Relaxed structures from a DFT study of an O vacancy near the interface of Al2O3 on 4H-SiC(0001)

They can include metastable forms and reference structures, such as a clean host or a free molecule. Learned potentials proposed many of the starting structures, and made any amorphous part.

A periodic cell (Al100C150H8O161Si150, charge +1, net moment 1 μB), relaxed in HSE06:
569
Lattice="10.6706 11.0892 0 -11.5242 11.0892 0 0.2194 0.2714 24.2736" pbc="T T T"
C -3.358 11.877 0.126
C 7.739 11.878 0.13
C -0.784 3.074 0.228
C -3.795 3.737 0.219
C -4.622 6.646 0.228
C 0.426 8.198 0.211
C -2.429 8.903 0.25
C -5.522 9.618 0.185
C 5.575 9.618 0.188
C -1.209 14.162 0.224
C -4.221 14.827 0.216
C -7.253 15.519 0.182
C 3.845 15.518 0.183
C -5.051 17.736 0.232
C 0.002 19.289 0.214
C 0.046 0.083 0.293
C -7.678 7.507 0.279
C 3.417 7.508 0.28
C -8.52 10.471 0.278
C 2.577 10.47 0.276
C -0.381 11.169 0.288
C -6.361 12.598 0.321
C 4.738 12.597 0.323
C -2.854 19.994 0.256
C 2.204 2.328 0.376
C 1.279 5.226 0.369
C -1.647 5.968 0.431
C 1.778 13.417 0.373
C 0.855 16.315 0.368
C -2.073 17.059 0.431
Si -2.502 2.512 0.798
Si -6.368 6.181 0.77
Si 4.728 6.183 0.773
Si -4.212 8.391 0.793
Si 6.885 8.392 0.795
Si -5.05 11.345 0.807
Si 6.048 11.344 0.812
Si -2.927 13.601 0.793
Si -5.926 14.351 0.848
Si 0.449 1.832 0.888
Si -3.376 5.439 0.907
Si 1.693 7.005 0.871
Si -7.186 9.2 0.906
Si 3.91 9.201 0.907
Si -10.233 9.891 0.89
Si 0.864 9.89 0.886
Si -2.106 10.671 0.855
Si 8.991 10.672 0.861
Si 0.023 12.919 0.882
Si 5.171 14.349 0.85
Si -3.802 16.529 0.906
Si 1.268 18.094 0.87
Si 2.625 4.046 1.005
Si -1.194 7.69 0.99
Si -8.044 12.153 0.989
Si 3.054 12.152 0.989
Si 2.2 15.134 1.005
Si -1.619 18.78 0.993
Si -0.4 4.731 1.06
Si -0.826 15.82 1.056
C -2.502 2.513 2.73
C -6.366 6.216 2.707
C 4.73 6.217 2.71
C -4.195 8.429 2.712
C 6.902 8.431 2.716
C -5.06 11.377 2.726
C 6.037 11.377 2.73
C -2.929 13.603 2.724
C 0.486 1.795 2.783
C -3.37 5.461 2.792
C 1.745 6.958 2.777
C -1.22 7.696 2.844
C -7.212 9.197 2.779
C 3.885 9.196 2.781
C -10.188 9.917 2.78
C 0.911 9.916 2.777
C -2.079 10.658 2.753
C 9.018 10.66 2.759
C -8.057 12.139 2.832
C 3.041 12.139 2.832
C 0.061 12.884 2.777
C 5.171 14.35 2.755
C -5.927 14.351 2.753
C -3.797 16.552 2.791
C 1.319 18.048 2.776
C -1.647 18.788 2.846
C 2.612 4.017 2.852
C -0.384 4.732 2.89
C 2.187 15.106 2.85
C -0.81 15.822 2.885
Si -1.232 1.294 3.397
Si -2.105 4.225 3.435
Si -5.083 4.987 3.388
Si 3.042 5.751 3.418
Si -2.941 7.194 3.405
Si -5.915 7.939 3.355
Si 5.182 7.94 3.358
Si -8.915 8.682 3.41
Si 2.183 8.682 3.412
Si -0.8 9.431 3.414
Si -3.784 10.153 3.372
Si 7.313 10.154 3.379
Si -6.757 10.902 3.412
Si 4.34 10.902 3.415
Si -9.773 11.639 3.421
Si 1.325 11.638 3.417
Si -1.658 12.383 3.388
Si -4.635 13.109 3.361
Si 6.462 13.108 3.368
Si -7.616 13.87 3.436
Si 3.483 13.869 3.436
Si -2.531 15.316 3.428
Si -5.511 16.078 3.387
Si 2.616 16.84 3.415
Si -3.368 18.285 3.407
Si -1.229 20.522 3.419
Si 0.907 3.502 3.465
Si 0.057 6.469 3.462
Si 0.48 14.591 3.459
Si -0.37 17.559 3.46
C -1.225 1.293 5.299
C 0.914 3.5 5.341
C -2.089 4.236 5.321
C -5.076 4.989 5.287
C 3.046 5.733 5.312
C 0.06 6.462 5.338
C -2.936 7.201 5.296
C -5.919 7.94 5.266
C 5.178 7.94 5.27
C -8.908 8.68 5.303
C 2.19 8.677 5.305
C -0.795 9.429 5.3
C -3.784 10.153 5.271
C 7.312 10.155 5.28
C -6.769 10.899 5.299
C 4.328 10.898 5.301
C -9.763 11.636 5.311
C 1.334 11.636 5.306
C -1.652 12.383 5.288
C -4.639 13.113 5.269
C 6.458 13.111 5.277
C -7.621 13.858 5.32
C 3.477 13.859 5.318
C 0.487 14.591 5.334
C -2.515 15.329 5.313
C -5.503 16.079 5.287
C 2.619 16.824 5.308
C -0.368 17.555 5.336
C -3.365 18.293 5.298
C -1.224 20.521 5.307
Si 0.483 1.775 5.942
Si 2.622 4.003 5.941
Si -0.376 4.733 5.946
Si -3.367 5.478 5.921
Si -6.344 6.223 5.92
Si 4.753 6.224 5.922
Si 1.766 6.956 5.946
Si -1.227 7.702 5.923
Si -4.215 8.432 5.906
Si 6.879 8.435 5.916
Si -7.197 9.17 5.914
Si 3.901 9.171 5.92
Si 0.913 9.909 5.928
Si -2.079 10.655 5.904
Si 9.014 10.657 5.92
Si -5.06 11.387 5.899
Si 6.035 11.386 5.912
Si -8.052 12.129 5.923
Si 3.045 12.13 5.923
Si 0.056 12.865 5.932
Si -2.939 13.607 5.912
Si 8.155 13.603 5.928
Si -5.908 14.353 5.912
Si 5.189 14.352 5.918
Si 2.197 15.094 5.934
Si -0.802 15.825 5.939
Si -3.793 16.57 5.917
Si 1.339 18.047 5.942
Si -1.657 18.793 5.925
Si 0.484 20.999 5.931
C 0.493 1.771 7.83
C 2.626 3.995 7.83
C -0.371 4.731 7.83
C -3.353 5.484 7.804
C 4.757 6.221 7.814
C 1.768 6.945 7.831
C -1.223 7.703 7.801
C -4.214 8.432 7.793
C 6.877 8.434 7.805
C -7.2 9.171 7.812
C 3.896 9.172 7.816
C 0.919 9.9 7.812
C -2.076 10.654 7.788
C 9.015 10.657 7.807
C -5.064 11.384 7.787
C 6.026 11.382 7.799
C -8.048 12.127 7.813
C 3.046 12.131 7.807
C 0.062 12.864 7.816
C -2.94 13.612 7.799
C 8.154 13.604 7.818
C -5.901 14.356 7.803
C 5.195 14.356 7.806
C 2.199 15.089 7.819
C -0.798 15.825 7.822
C -3.78 16.576 7.799
C 4.33 17.311 7.811
C 1.34 18.038 7.826
C -1.654 18.795 7.803
C 0.49 20.989 7.817
Si -0.805 2.998 8.439
Si -1.649 5.985 8.441
Si -4.629 6.707 8.446
Si 0.483 8.175 8.449
Si -2.509 8.929 8.424
Si -5.488 9.656 8.427
Si -8.481 10.405 8.447
Si 2.62 10.412 8.448
Si -0.362 11.13 8.424
Si -3.359 11.882 8.401
Si 7.719 11.876 8.438
Si -6.333 12.627 8.405
Si 4.758 12.627 8.421
Si 1.775 13.364 8.443
Si -1.23 14.093 8.429
Si -4.198 14.868 8.439
Si -7.187 15.584 8.436
Si 3.91 15.583 8.435
Si -2.076 17.076 8.439
Si -5.056 17.797 8.449
Si 3.046 18.534 8.449
Si 0.052 19.263 8.448
Si -2.942 20.019 8.436
Si -0.793 22.216 8.439
Si 1.339 5.22 8.463
Si 3.473 7.448 8.453
Si 5.602 9.661 8.456
Si -9.319 13.358 8.456
Si 6.896 14.865 8.454
Si 0.914 16.311 8.451
C -0.814 2.981 10.321
C -1.63 6.003 10.313
C -4.623 6.704 10.331
C 0.494 8.162 10.345
C -2.514 8.94 10.302
C 8.574 8.937 10.314
C -5.496 9.643 10.336
C -0.357 11.118 10.307
C -3.363 11.885 10.291
C 7.695 11.87 10.334
C -6.328 12.643 10.296
C 4.758 12.641 10.294
C -1.243 14.082 10.312
C -7.181 15.573 10.334
C 3.912 15.576 10.331
C -2.058 17.092 10.313
C -5.048 17.788 10.335
C 0.057 19.246 10.345
C -0.787 22.197 10.327
C 1.341 5.197 10.373
C 3.464 7.441 10.352
C 5.589 9.652 10.362
C -8.479 10.412 10.359
C 2.618 10.426 10.354
C -9.301 13.354 10.381
C 1.779 13.37 10.354
C -4.187 14.891 10.354
C 6.908 14.888 10.372
C 0.915 16.294 10.353
C 3.036 18.529 10.35
Si 0.485 1.753 10.907
Si -0.402 4.723 10.941
Si 4.775 6.221 10.938
Si -7.202 9.159 10.936
Si 0.917 9.884 10.945
Si -2.081 10.656 10.882
Si 8.999 10.654 10.902
Si -5.067 11.379 10.861
Si 0.055 12.852 10.894
Si -2.956 13.606 10.886
Si 8.136 13.588 10.897
Si -5.876 14.365 10.9
Si 5.207 14.355 10.915
Si 2.209 15.092 10.94
Si -0.819 15.821 10.931
Si 4.347 17.306 10.939
Si 2.644 3.998 10.951
Si -3.302 5.546 11.028
Si 1.762 6.918 10.966
Si -1.231 7.726 10.955
Si -4.206 8.417 10.98
Si 6.875 8.419 10.988
Si 3.881 9.166 10.955
Si 5.979 11.381 10.978
Si -8.005 12.128 10.951
Si 3.071 12.158 10.956
Si -3.723 16.632 11.026
Si 1.328 18.006 10.958
Si -1.67 18.814 10.962
Si 0.482 20.954 10.961
H 0.506 1.705 12.382
H 4.747 6.188 12.43
H 0.065 12.804 12.37
H 4.317 17.283 12.429
O -0.522 4.664 12.523
O 9.062 10.734 12.538
O -2.043 10.755 12.515
O -3.104 13.553 12.548
O -0.907 15.772 12.517
O 2.821 4.023 12.638
O 1.842 6.875 12.633
O -1.352 7.917 12.607
O -4.183 8.311 12.58
O 6.894 8.267 12.584
O -7.276 9.245 12.58
O 3.745 9.261 12.608
O 0.887 9.7 12.59
O 5.744 11.427 12.606
O -7.771 12.169 12.64
O 3.214 12.258 12.634
O 8.016 13.518 12.561
O -5.866 14.289 12.582
O 5.196 14.287 12.588
O 2.358 15.108 12.624
O 1.369 17.941 12.625
O -1.802 18.995 12.618
O 0.452 20.732 12.609
O -3.099 5.73 12.654
O -3.5 16.779 12.663
Al -2.988 7.436 13.54
Al -7.162 10.705 13.542
Al 4.237 10.836 13.473
Al 3.611 14.006 13.543
Al -7.424 14.116 13.576
Al -3.434 18.522 13.559
Al -1.728 4.102 13.665
Al 2.016 8.519 13.668
Al -0.96 9.461 13.678
Al 9.113 12.15 13.736
Al -1.99 12.168 13.708
Al -2.132 15.274 13.66
Al 1.395 19.467 13.727
Al -1.435 20.534 13.697
Al 6.477 13.462 13.755
Al -4.576 13.607 13.807
Al 2.543 5.464 13.931
Al 2.101 16.473 13.941
O -0.764 2.616 14.131
O -1.236 13.738 14.136
O -0.671 11.144 14.403
O 10.433 11.113 14.415
O -3.666 12.118 14.495
O -3.351 3.783 14.575
O -2.419 8.92 14.6
O -8.497 10.069 14.606
O 2.713 10.149 14.595
O 7.52 12.129 14.605
O 4.717 13.065 14.638
O -3.738 14.93 14.621
O -2.891 20.017 14.619
O 3.955 4.467 14.74
O 2.859 7.115 14.73
O -6.34 13.155 14.653
O 3.497 15.486 14.729
O 2.363 18.15 14.739
O 0.468 8.839 14.773
O -0.064 19.811 14.808
Al 1.047 11.021 14.869
Al -10.082 11.054 14.915
O -9.516 12.738 14.883
O 1.553 12.736 14.882
O 1.275 4.553 14.956
O -6.043 10.51 15.036
O 0.822 15.619 14.973
Al 0.705 2.804 15.058
O -1.323 5.216 15.055
O 5.13 10.498 15.149
Al 0.248 13.869 15.061
O -1.738 16.38 15.054
O -3.463 6.825 15.226
O -3.915 17.925 15.242
Al -3.139 5.145 15.716
Al -4.475 11.198 15.724
Al 6.676 11.197 15.786
Al -3.531 16.28 15.757
Al 0.143 5.492 15.98
Al -0.28 16.573 16.01
Al -7.309 9.608 16.083
Al 3.801 9.635 16.07
Al -2.964 8.392 16.204
Al -6.808 12.515 16.232
Al 4.31 12.469 16.241
Al -3.409 19.488 16.232
Al -7.084 15.519 16.44
Al 4.009 15.478 16.417
Al 2.816 7.187 16.488
Al 2.383 18.248 16.5
O -0.143 2.401 16.634
O 0.948 6.914 16.601
Al 0.351 8.643 16.603
O -10.554 10.684 16.643
O 0.553 10.683 16.628
O -0.601 13.487 16.639
Al -0.097 19.695 16.648
O 0.532 17.979 16.668
O -6.588 8.021 16.808
O 4.506 8.023 16.83
O -8.816 8.887 16.85
O 2.287 8.902 16.849
O -3.795 10.026 16.842
O -5.301 15.473 16.778
O 5.796 15.468 16.755
O 7.347 10.027 16.907
O -5.143 12.478 16.868
O 5.968 12.485 16.898
O -7.649 11.139 16.975
O 3.451 11.138 17.031
O -1.417 8.483 17.145
O -7.497 13.89 17.138
O 3.612 13.864 17.132
O -1.859 19.535 17.178
O -2.217 5.077 17.314
O 3.233 5.557 17.272
O -2.609 16.196 17.332
O 2.822 16.628 17.269
Al 0.217 0.978 17.608
O 0.343 4.715 17.638
Al -0.218 12.044 17.568
Al -1.065 3.58 17.749
O -3.825 7.459 17.697
Al -4.692 14.039 17.708
Al 6.415 14.046 17.703
O -0.07 15.781 17.653
O -4.259 18.544 17.715
Al -1.49 14.668 17.773
Al -9.198 10.453 17.855
Al 1.898 10.454 17.859
O -3.009 13.741 18.096
O 8.1 13.731 18.106
Al -5.483 7.791 18.199
Al 5.604 7.791 18.212
Al 1.871 5.176 18.427
Al -2.477 6.488 18.356
O -9.675 12.191 18.38
O 1.394 12.195 18.383
Al 1.457 16.253 18.431
Al -2.881 17.614 18.372
O -1.48 11.235 18.525
O 0.561 9.071 18.624
O 9.643 11.219 18.558
Al -8.253 13.217 18.59
Al 2.84 13.196 18.573
O 0.136 20.161 18.626
Al -3.985 10.328 18.651
Al 7.103 10.317 18.694
O -5.567 9.495 18.869
O 5.525 9.49 18.895
Al -1.219 9.08 18.976
Al -1.644 20.194 19.01
O -0.446 2.587 19.209
O 2.366 3.562 19.214
O -0.901 13.703 19.241
O 1.949 14.64 19.212
O -8.4 9.988 19.328
O -1.298 7.249 19.415
O 2.677 10 19.351
Al 8.707 12.548 19.41
Al -2.393 12.555 19.402
O -5.377 14.559 19.368
O 5.723 14.558 19.364
O -1.711 18.357 19.45
O -5.751 6.473 19.513
O 5.341 6.467 19.52
O -4.17 11.912 19.529
O -6.931 12.28 19.471
O 4.16 12.279 19.486
O -2.931 9.314 19.596
O 8.165 9.308 19.628
O 6.934 11.908 19.553
O 1.679 6.438 19.689
Al -6.797 10.469 19.68
Al 4.287 10.471 19.683
O 1.266 17.526 19.689
O -2.982 5.522 19.76
Al 1.76 8.432 19.845
O -3.402 16.628 19.764
Al 1.342 19.513 19.843
Al -4.638 5.127 19.949
Al -5.056 16.221 19.948
Al 1.003 2.842 20.13
Al 0.579 13.924 20.12
Al -5.621 13.148 20.462
Al 5.474 13.149 20.462
O -7.733 8.135 20.62
O 3.357 8.131 20.62
Al -1.683 6.3 20.922
O -0.911 9.708 20.944
Al -2.103 17.39 20.937
O -1.334 20.805 20.955
Al -6.682 6.897 21.067
Al 4.41 6.897 21.069
O -10.015 12.461 21.054
O 1.081 12.458 21.055
O 0.657 4.184 21.197
O -1.921 12.248 21.201
O 9.18 12.263 21.209
O 0.246 15.27 21.195
Al 1.492 5.815 21.434
Al -2.596 9.196 21.401
Al 8.505 9.192 21.425
O -6.599 10.328 21.441
O 4.496 10.324 21.445
Al 1.074 16.9 21.435
O 1.35 9.1 21.53
Al -0.383 11.352 21.499
Al 10.713 11.36 21.507
O 0.929 20.193 21.523
O 3.41 5.472 21.611
O -7.117 13.642 21.609
O 3.986 13.646 21.614
O 2.991 16.563 21.61
O -0.089 6.848 21.733
O -2.831 7.409 21.706
O -0.503 17.936 21.744
O -3.251 18.495 21.731
O -4.662 5.153 21.784
O -4.329 13.431 21.79
O 6.767 13.435 21.794
O -5.083 16.239 21.784
O -5.38 7.88 21.859
O 5.717 7.877 21.86
O -1.865 4.704 22.016
O -3.844 10.364 21.966
O 7.255 10.365 21.979
O -2.283 15.789 22.016
Al -8.082 9.332 22.054
Al 3.011 9.331 22.054
Al -8.551 12.532 22.144
Al 2.55 12.533 22.138
Al -3.275 12.034 22.385
Al 7.818 12.038 22.389
Al -3.452 3.963 22.525
Al -0.02 8.525 22.539
Al -5.356 9.598 22.494
Al 5.738 9.596 22.496
Al -3.872 15.05 22.522
Al -0.436 19.614 22.542
Al -4.22 6.79 22.573
Al -7.59 15.156 22.626
Al 3.509 15.156 22.626
Al -4.651 17.875 22.577
Al -0.275 4.225 22.746
Al -0.69 15.306 22.741
O -7.575 8.056 23.142
O 3.523 8.055 23.142
O -1.746 9.143 23.124
O -8.344 10.963 23.052
O 2.75 10.964 23.051
O -0.052 11.428 23.149
O -2.163 20.242 23.131
O 2.604 2.818 23.195
O 1.215 5.266 23.23
O -11.139 11.442 23.154
O 2.18 13.905 23.193
O 0.797 16.349 23.23
H -6.168 12.865 23.502
H 4.931 12.864 23.503
H -1.375 6.286 23.617
H -1.802 17.379 23.617
